Relaxed surfaces of OK6Bi2 (C2/c)

Miller indices refer to the conventional cell with roughly a = 13.2 Å, b = 7.6 Å, c = 12.7 Å, beta = 101.8°. A slab's termination, or an adsorbate's site, needn't be the most stable one. Unless it was free, the lattice is the bulk crystal's, which may come from another functional.

A (111) slab (8 Bi, 24 K and 4 O atoms), relaxed in r2SCAN+rVV10 with the first 14 atoms held:
36
Lattice="7.5975 0 0 1.7103 14.5315 0 0 0 25.764" pbc="T T F"
O 5.532 14.264 10.728
K 3.56 8.336 11.025
K 7.428 8.416 11.069
Bi 1.761 11.462 11.64
K 5.567 12.003 11.865
K 1.928 0.269 12.319
K 5.646 0.29 12.43
K 7.517 3.719 13.334
K 3.637 3.739 13.444
K 1.709 6.537 13.899
Bi 5.515 7.078 14.124
K 7.446 10.125 14.695
K 3.716 10.204 14.739
O 1.744 4.277 15.036
K 3.37 7.112 8.014
K 7.12 5.991 8.115
K 5.795 9.793 8.204
Bi 1.847 10.546 8.62
K 3.576 13.632 9.162
O 5.485 7.551 9.334
K 7.62 13.709 9.276
K 3.689 2.14 9.583
Bi 7.485 2.548 9.915
Bi 1.818 5.004 10.52
K 5.517 5.507 10.901
K 1.759 13.033 14.863
Bi 5.458 13.536 15.244
Bi 5.679 1.461 15.849
K 1.877 1.868 16.181
O 1.791 10.989 16.43
K 7.253 4.832 16.488
K 3.7 4.908 16.602
Bi 5.429 7.994 17.144
K 1.481 8.747 17.559
K 7.754 12.549 17.649
K 3.906 11.428 17.75

A (10-1) slab (12 Bi, 36 K and 6 O atoms), relaxed in r2SCAN+rVV10:
54
Lattice="7.5786 0 0 0 16.3467 0 0 0 28.9626" pbc="T T F"
K 4.118 4.386 7.68
K 7.25 12.559 7.68
K 0.46 2.861 7.959
K 3.329 11.034 7.959
K 3.172 0.253 8.4
K 0.618 8.427 8.4
O 2.692 2.781 9.139
Bi 4.492 7.856 9.143
O 1.098 10.954 9.139
Bi 6.876 16.029 9.143
Bi 6.553 5.604 9.971
Bi 4.815 13.777 9.971
K 2.519 5.101 10.406
K 1.27 13.274 10.406
K 4.737 2.405 10.693
K 6.63 10.578 10.693
K 1.157 2.117 11.247
K 2.633 10.291 11.247
K 4.688 7.102 12.764
K 6.68 15.276 12.764
K 0.783 7.26 12.853
K 3.006 15.434 12.853
K 6.591 4.321 13.671
K 4.777 12.494 13.671
Bi 2.858 3.846 13.977
Bi 0.931 12.019 13.977
O 6.532 6.772 14.481
O 4.836 14.946 14.481
Bi 0.931 1.526 14.986
Bi 2.858 9.699 14.986
K 4.777 1.051 15.291
K 6.591 9.224 15.291
K 0.783 6.284 16.11
K 3.006 14.458 16.11
K 4.688 6.442 16.199
K 6.68 14.616 16.199
K 2.633 3.254 17.716
K 1.157 11.427 17.716
K 6.63 2.967 18.269
K 4.737 11.14 18.269
K 1.27 0.271 18.557
K 2.519 8.444 18.557
Bi 6.553 7.941 18.991
Bi 4.815 16.114 18.991
O 1.098 2.59 19.823
Bi 4.492 5.688 19.819
O 2.692 10.763 19.823
Bi 6.876 13.862 19.819
K 0.618 5.118 20.563
K 3.172 13.291 20.563
K 3.329 2.51 21.004
K 0.46 10.684 21.004
K 7.25 0.986 21.283
K 4.118 9.159 21.283

A (20-3) slab (12 Bi, 36 K and 6 O atoms), relaxed in r2SCAN+rVV10 with the first 24 atoms held:
54
Lattice="7.5786 0 0 -3.7893 21.274 0 0 0 28.5585" pbc="T T F"
K -0.89 17.181 11.583
K 2.972 17.259 11.621
Bi 6.59 1.258 11.729
Bi 0.988 20.246 13.027
K 4.606 4.244 13.134
K 0.89 4.323 13.172
K 4.755 14.861 13.214
O -2.744 17.414 13.328
K -2.824 19.968 13.443
K 4.679 9.232 13.485
K 0.817 9.31 13.523
Bi 0.988 14.583 13.63
Bi 2.801 12.297 14.928
K 2.972 17.569 15.036
K -0.966 6.912 15.115
K -0.89 17.648 15.074
O -1.045 9.465 15.23
K -0.966 12.018 15.345
K 6.689 1.283 15.386
K 2.972 1.361 15.424
Bi 2.801 6.634 15.532
Bi 0.988 4.348 16.83
K 0.817 9.62 16.937
K 4.679 9.699 16.975
K -0.827 11.962 7.828
K 3.243 11.789 7.994
K 0.976 9.257 9.323
O 1.153 11.859 9.32
K 1.199 14.505 9.352
Bi 4.969 14.647 9.49
K 4.665 4.178 9.7
K 0.703 3.901 9.828
Bi 4.886 9.147 9.879
K 2.892 1.371 11.222
Bi -0.982 6.892 11.226
K -0.657 12.142 11.193
O 2.729 4.006 11.259
K 2.891 12.188 11.307
K 2.815 6.617 11.465
K 0.974 20.262 17.093
O 4.85 1.599 17.3
K 4.687 4.234 17.336
K 0.899 14.692 17.251
Bi -2.807 19.987 17.333
K 4.446 14.737 17.365
K 6.876 1.705 18.731
Bi -1.097 17.733 18.679
K 2.914 1.428 18.859
Bi -1.179 12.232 19.068
K 2.59 12.375 19.206
O 2.637 15.02 19.239
K 2.813 17.623 19.235
K 0.546 15.09 20.564
K 4.617 14.917 20.731

A (112) slab (12 Bi, 36 K and 6 O atoms), relaxed in r2SCAN+rVV10 with the first 22 atoms held:
54
Lattice="7.5975 0 0 -2.1074 18.8747 0 0 0 28.6942" pbc="T T F"
K -0.102 11.741 12.121
K 3.628 11.678 12.056
K 3.56 6.062 12.297
K -0.17 6.125 12.363
K -0.08 0.97 13.145
K 3.637 0.957 13.257
K 5.418 14.328 13.302
Bi 1.761 8.869 13.805
O 5.532 11.815 13.757
Bi 1.649 14.686 13.774
K 5.567 9.319 14.179
K 1.709 3.498 14.515
O 1.744 1.002 14.937
Bi 5.515 3.948 14.889
Bi 3.52 17.005 14.92
K 3.639 11.86 15.437
K -0.249 17.363 15.393
K -0.241 11.847 15.549
K -0.152 6.692 16.332
K 3.716 6.755 16.397
K 3.648 1.139 16.638
K 7.378 1.076 16.573
K -0.138 16.619 7.748
K 3.925 16.814 7.928
K 3.762 0.615 9.025
K -0.119 5.547 8.988
K 3.56 5.819 8.985
O 1.824 16.879 9.237
Bi 0.048 0.833 9.537
K 1.863 14.167 9.528
Bi 5.664 14.089 9.651
K 5.603 8.603 10.166
O 5.532 6.016 10.481
Bi 1.757 8.82 10.671
Bi 1.83 3.114 10.764
K 5.631 3.474 11.116
K -0.008 16.804 11.097
K 3.54 16.746 11.245
K 1.629 14.946 17.449
K 1.645 9.343 17.578
K 5.177 14.888 17.598
Bi 5.446 9.703 17.931
Bi 5.519 3.997 18.023
O 1.744 6.801 18.213
K 1.673 4.214 18.528
Bi -0.496 17.603 19.043
Bi -0.37 11.984 19.157
K 3.305 17.525 19.166
O 3.345 14.812 19.457
K 3.716 6.998 19.709
K -0.202 7.27 19.707
K 3.514 12.202 19.669
K 1.243 14.877 20.766
K 5.306 15.072 20.946

A (11-1) slab (8 Bi, 24 K and 4 O atoms), relaxed in r2SCAN+rVV10:
36
Lattice="7.5975 0 0 1.7481 13.4117 0 0 0 27.0604" pbc="T T F"
K 5.715 0.617 7.914
K 1.873 0.653 7.95
O 7.569 2.179 8.373
K 1.671 4.077 8.711
K 5.906 4.044 8.766
K 5.826 8.323 9.143
Bi 1.751 7.476 9.642
Bi 5.566 11.915 10.019
K 1.768 11.094 10.17
Bi 3.815 1.586 10.941
K 7.597 1.904 10.872
Bi 7.473 5.775 11.571
K 3.694 5.258 11.734
K 7.55 9.322 12.377
K 3.695 9.417 12.395
O 1.792 11.055 12.757
K 7.432 12.633 13.141
K 3.683 12.706 13.126
K 1.883 3.34 13.934
K 5.731 3.412 13.92
O 3.774 4.991 14.303
K 1.871 6.629 14.666
K 5.614 6.723 14.683
K 1.871 10.788 15.327
Bi 5.691 10.27 15.49
Bi 7.601 1.047 16.119
K 3.818 0.73 16.188
K 3.797 4.951 16.89
Bi 7.597 4.131 17.042
Bi 3.815 8.569 17.418
K 7.337 7.722 17.917
K 3.894 11.969 18.35
K 7.258 12.002 18.294
O 3.846 0.455 18.687
K 1.944 1.981 19.11
K 5.7 2.017 19.146
